Relaxed structures: Pnnm PtO2(100) on Fd-3m Ge(110)

3 cells of PtO2(100) on 2 of Ge(110), with [01-1] along [001]; the film is strained by +3.6% and +2.1% in the plane and −3.3% along its normal. The learned potential PET-MAD placed the film on the substrate, for up to three pairs of terminations. DFT then relaxed up to 6 Å on each side of the interface, with the rest of the substrate held and the rest of the film rigid, and the same atoms of each slab alone.

The interface (44 Ge, 4 H, 60 O and 30 Pt atoms), relaxed in r2SCAN+rVV10:
138
Lattice="0 5.658 0 -8.0016 0 0 0 0 57.6" pbc="T T F"
H -7.991 1.942 7
H -3.99 1.942 7
H -6 5.136 6.997
H -1.999 5.136 6.997
Ge -7.998 2.852 8.242
Ge -3.997 2.852 8.242
Ge -5.997 4.229 8.242
Ge -1.997 4.229 8.242
Ge -5.998 0.001 10.214
Ge -1.997 0.001 10.214
Ge -7.998 1.418 10.214
Ge -3.997 1.418 10.214
Ge -8 2.829 12.216
Ge -3.999 2.829 12.216
Ge -5.999 4.246 12.216
Ge -1.998 4.246 12.216
Ge -6.001 0 14.217
Ge -2 0 14.217
Ge -4.001 1.415 14.217
Ge 0 1.415 14.217
Ge -4.001 2.829 16.217
Ge 0 2.829 16.217
Ge -6.001 4.244 16.217
Ge -2 4.244 16.217
Ge -6.001 0 18.218
Ge -2 0 18.218
Ge -4.001 1.415 18.218
Ge 0 1.415 18.218
Ge -4.001 2.829 20.218
Ge 0 2.829 20.218
Ge -6.001 4.244 20.218
Ge -2 4.244 20.218
Ge -6.001 0 22.218
Ge -2 0 22.218
Ge -4.001 1.415 22.218
Ge 0 1.415 22.218
Ge -7.985 2.823 24.187
Ge -6.027 4.25 24.175
Ge -4.016 2.854 24.261
Ge -1.978 4.235 24.258
Ge -1.964 0.088 26.206
Ge -4.014 1.309 26.194
Ge -0.009 1.519 26.236
Ge -6.022 5.611 26.182
Ge -5.829 3.832 27.908
Ge -0.132 3.186 28.069
Ge -4.468 1.838 28.577
Ge -1.561 5.101 28.577
O -0.223 0.521 29.282
O -2.89 2.541 29.279
O -5.277 4.511 29.492
Pt -6.059 0.556 30.132
Pt -0.861 2.243 30.121
Pt -3.358 4.329 30.14
O -6.93 2.292 30.719
O -4.095 0.483 30.782
O -1.488 4.076 30.82
O -4.317 3.127 31.667
O -6.963 5.046 31.688
O -1.62 1.262 31.832
Pt -3.534 1.393 32.433
Pt -6.222 3.269 32.36
Pt -0.862 5.142 32.415
O -5.508 1.451 32.968
O -0.153 3.326 32.982
O -2.831 5.205 32.993
O -5.497 4.272 33.93
O -0.167 0.496 33.972
O -2.836 2.39 33.991
Pt -6.218 0.43 34.54
Pt -0.878 2.316 34.552
Pt -3.552 4.201 34.551
O -4.27 0.354 35.139
O -6.937 2.24 35.139
O -1.603 4.126 35.139
O -1.6 1.301 36.119
O -4.267 3.187 36.119
O -6.934 5.073 36.119
Pt -3.553 1.37 36.715
Pt -6.22 3.256 36.715
Pt -0.885 5.142 36.715
O -5.507 1.437 37.311
O -0.172 3.323 37.311
O -2.84 5.209 37.311
O -0.174 0.494 38.297
O -2.841 2.38 38.297
O -5.508 4.266 38.297
Pt -6.221 0.426 38.89
Pt -0.887 2.312 38.89
Pt -3.554 4.198 38.89
O -4.27 0.354 39.492
O -6.937 2.24 39.492
O -1.603 4.126 39.492
O -1.6 1.301 40.471
O -4.267 3.187 40.471
O -6.934 5.073 40.471
Pt -3.553 1.37 41.068
Pt -6.22 3.256 41.068
Pt -0.885 5.142 41.068
O -5.507 1.437 41.664
O -0.172 3.323 41.664
O -2.84 5.209 41.664
O -0.174 0.494 42.65
O -2.841 2.38 42.65
O -5.508 4.266 42.65
Pt -6.221 0.426 43.243
Pt -0.887 2.312 43.243
Pt -3.554 4.198 43.243
O -4.27 0.354 43.845
O -6.937 2.24 43.845
O -1.603 4.126 43.845
O -1.6 1.301 44.824
O -4.267 3.187 44.824
O -6.934 5.073 44.824
Pt -3.553 1.37 45.421
Pt -6.22 3.256 45.421
Pt -0.885 5.142 45.421
O -5.493 1.454 46.043
O -0.159 3.34 46.043
O -2.826 5.226 46.043
O -0.169 0.501 46.98
O -2.836 2.387 46.98
O -5.503 4.273 46.98
Pt -6.224 0.425 47.6
Pt -0.89 2.311 47.6
Pt -3.557 4.197 47.6
O -4.281 0.343 48.241
O -6.948 2.229 48.241
O -1.613 4.115 48.241
O -1.593 1.325 49.164
O -4.26 3.211 49.164
O -6.927 5.096 49.164
Pt -3.552 1.383 49.752
Pt -6.22 3.269 49.752
Pt -0.885 5.155 49.752
O -5.357 1.656 50.559
O -0.023 3.542 50.559
O -2.69 5.428 50.559

The strained slab of Pnnm PtO2(100) alone (60 O and 30 Pt atoms), relaxed in r2SCAN+rVV10:
90
Lattice="0 5.658 0 -8.0016 0 0 0 0 34.56" pbc="T T F"
O -0.003 0.765 6.681
O -2.67 2.652 6.681
O -5.337 4.538 6.681
Pt -6.218 0.462 7.536
Pt -0.884 2.348 7.535
Pt -3.551 4.234 7.535
O -4.264 0.394 8.118
O -6.932 2.28 8.117
O -1.597 4.166 8.117
O -1.619 1.305 9.059
O -4.286 3.191 9.059
O -6.953 5.077 9.059
Pt -3.56 1.388 9.682
Pt -6.228 3.274 9.682
Pt -0.893 5.16 9.681
O -5.5 1.474 10.29
O -0.166 3.36 10.289
O -2.833 5.246 10.29
O -0.168 0.526 11.25
O -2.835 2.413 11.25
O -5.502 4.298 11.249
Pt -6.224 0.449 11.848
Pt -0.889 2.335 11.848
Pt -3.557 4.221 11.848
O -4.275 0.375 12.437
O -6.942 2.261 12.437
O -1.608 4.147 12.437
O -1.605 1.323 13.416
O -4.272 3.208 13.416
O -6.939 5.095 13.416
Pt -3.558 1.391 14.013
Pt -6.225 3.277 14.013
Pt -0.89 5.163 14.013
O -5.512 1.458 14.608
O -0.177 3.345 14.608
O -2.845 5.231 14.608
O -0.179 0.515 15.594
O -2.846 2.401 15.594
O -5.513 4.287 15.594
Pt -6.226 0.447 16.188
Pt -0.892 2.333 16.188
Pt -3.559 4.219 16.188
O -4.275 0.375 16.789
O -6.942 2.261 16.789
O -1.608 4.147 16.789
O -1.605 1.323 17.769
O -4.272 3.208 17.769
O -6.939 5.095 17.769
Pt -3.558 1.391 18.365
Pt -6.225 3.277 18.365
Pt -0.89 5.163 18.365
O -5.512 1.458 18.961
O -0.177 3.345 18.961
O -2.845 5.231 18.961
O -0.179 0.515 19.947
O -2.846 2.401 19.947
O -5.513 4.287 19.947
Pt -6.226 0.447 20.54
Pt -0.892 2.333 20.54
Pt -3.559 4.219 20.54
O -4.275 0.375 21.142
O -6.942 2.261 21.142
O -1.608 4.147 21.142
O -1.605 1.323 22.121
O -4.272 3.208 22.121
O -6.939 5.095 22.121
Pt -3.558 1.391 22.718
Pt -6.225 3.277 22.718
Pt -0.89 5.163 22.718
O -5.498 1.475 23.34
O -0.164 3.361 23.34
O -2.831 5.247 23.34
O -0.173 0.522 24.277
O -2.841 2.408 24.277
O -5.508 4.294 24.277
Pt -6.229 0.446 24.898
Pt -0.895 2.332 24.898
Pt -3.562 4.218 24.898
O -4.286 0.364 25.538
O -6.953 2.25 25.538
O -1.619 4.136 25.538
O -1.598 1.346 26.461
O -4.265 3.232 26.461
O -6.932 5.118 26.461
Pt -3.557 1.405 27.05
Pt -6.225 3.291 27.05
Pt -0.89 5.176 27.05
O -5.362 1.677 27.856
O -0.028 3.563 27.856
O -2.695 5.449 27.856
